Relaxed crystal structures

Zr2NbH6 (I4/mmm), relaxed in r2SCAN:
{"group": "I4/mmm", "cell": {"a": 3.389, "c": 13.664}, "sites": [["Nb", "2a", 0, 0, 0], ["Zr", "4e", 0, 0, 0.3394], ["H", "8g", 0, 0.5, 0.0756], ["H", "4d", 0, 0.5, 0.25]]}

NaCaNiH6 (F-43m), relaxed in r2SCAN:
{"group": "F-43m", "cell": {"a": 6.938}, "sites": [["Na", "4a", 0, 0, 0], ["Ca", "4b", 0.5, 0.5, 0.5], ["Ni", "4c", 0.25, 0.25, 0.25], ["H", "24g", 0.0263, 0.25, 0.25]]}

LiCaNiH6 (F-43m), relaxed in r2SCAN:
{"group": "F-43m", "cell": {"a": 6.745}, "sites": [["Li", "4a", 0, 0, 0], ["Ca", "4b", 0.5, 0.5, 0.5], ["Ni", "4c", 0.25, 0.25, 0.25], ["H", "24g", 0.0203, 0.25, 0.25]]}

Na2NiH5 (P4/mmm), relaxed in r2SCAN:
{"group": "P4/mmm", "cell": {"a": 4.977, "c": 3.332}, "sites": [["Na", "2e", 0, 0.5, 0.5], ["Ni", "1a", 0, 0, 0], ["H", "1b", 0, 0, 0.5], ["H", "4j", 0.2159, 0.2159, 0]]}

Ca3Ni2H9 (P-3m1), relaxed in r2SCAN:
{"group": "P-3m1", "cell": {"a": 4.932, "c": 6.092}, "sites": [["Ca", "1a", 0, 0, 0], ["Ca", "2d", "1/3", "2/3", 0.3402], ["Ni", "2d", "1/3", "2/3", 0.8269], ["H", "3e", 0.5, 0, 0], ["H", "6i", 0.1744, 0.8256, 0.6866]]}

Ca2Ce2H9 (I4/mmm), relaxed in r2SCAN:
{"group": "I4/mmm", "cell": {"a": 5.522, "c": 10.709}, "sites": [["Ca", "4c", 0, 0.5, 0], ["Ce", "4e", 0, 0, 0.2323], ["H", "2a", 0, 0, 0], ["H", "16m", 0.2347, 0.2347, 0.3712]]}

Na2NiH5 (P4/nmm), relaxed in r2SCAN:
{"group": "P4/nmm", "origin": 2, "cell": {"a": 5.069, "c": 6.759}, "sites": [["Na", "2a", 0.75, 0.25, 0], ["Na", "2b", 0.75, 0.25, 0.5], ["Ni", "2c", 0.25, 0.25, 0.247], ["H", "2c", 0.25, 0.25, 0.4735], ["H", "8j", 0.46, 0.46, 0.233]]}

NaMgH3 (Pm-3m), relaxed in r2SCAN:
{"group": "Pm-3m", "cell": {"a": 3.827}, "sites": [["Na", "1a", 0, 0, 0], ["Mg", "1b", 0.5, 0.5, 0.5], ["H", "3c", 0, 0.5, 0.5]]}
